Relaxed surfaces of GaSbO4 (P-421m)

Miller indices refer to the conventional cell with roughly a = 4.6 Å, c = 6.1 Å. A slab's termination, or an adsorbate's site, needn't be the most stable one. Unless it was free, the lattice is the bulk crystal's, which may come from another functional.

A (110) slab (12 Ga, 48 O and 12 Sb atoms), relaxed in r2SCAN+rVV10 with the first 24 atoms held:
72
Lattice="6.0875 0 0 0 6.4913 0 0 0 33.0701" pbc="T T F"
O 0.768 4.868 13.631
O 3.789 4.868 13.661
O 5.32 0.342 14.912
O 2.299 0.371 14.912
Ga 0.723 1.623 14.912
Sb 3.854 1.623 14.912
O 2.299 2.874 14.912
O 5.32 2.904 14.912
Sb 2.234 4.868 14.912
Ga 5.364 4.868 14.912
O 0.768 4.868 16.193
O 3.789 4.868 16.164
O 0.768 1.623 16.877
O 3.789 1.623 16.906
Sb 2.234 1.623 18.158
Ga 5.364 1.623 18.158
O 2.299 3.617 18.158
O 5.32 3.588 18.158
Ga 0.723 4.868 18.158
Sb 3.854 4.868 18.158
O 2.299 6.12 18.158
O 5.32 6.149 18.158
O 0.768 1.623 19.439
O 3.789 1.623 19.409
O 0.76 4.868 7.065
O 3.777 4.868 7.138
Ga 5.34 4.868 8.171
O 2.274 0.432 8.273
O 5.327 0.393 8.284
O 2.274 2.813 8.273
O 5.327 2.853 8.284
Sb 2.239 4.868 8.258
Sb 3.837 1.623 8.512
Ga 0.724 1.623 8.58
O 0.788 4.868 9.643
O 3.762 4.868 9.671
O 0.764 1.623 10.437
O 3.78 1.623 10.439
Ga 0.722 4.868 11.593
Sb 3.851 4.868 11.631
Sb 2.231 1.623 11.726
Ga 5.362 1.623 11.736
O 2.292 3.6 11.687
O 5.321 3.577 11.665
O 2.292 6.137 11.687
O 5.321 6.16 11.665
O 3.795 1.623 12.928
O 0.759 1.623 12.975
O 0.759 4.868 20.095
O 3.795 4.868 20.142
Sb 2.231 4.868 21.344
Ga 5.362 4.868 21.334
O 5.321 0.331 21.405
O 2.292 0.354 21.384
Sb 3.851 1.623 21.439
O 2.292 2.891 21.384
O 5.321 2.914 21.405
Ga 0.722 1.623 21.478
O 0.764 4.868 22.633
O 3.78 4.868 22.631
O 0.788 1.623 23.427
O 3.762 1.623 23.399
Ga 0.724 4.868 24.49
Sb 3.837 4.868 24.558
Sb 2.239 1.623 24.813
O 5.327 3.639 24.786
O 2.274 3.678 24.797
O 2.274 6.059 24.797
O 5.327 6.098 24.786
Ga 5.34 1.623 24.9
O 3.777 1.623 25.932
O 0.76 1.623 26.006
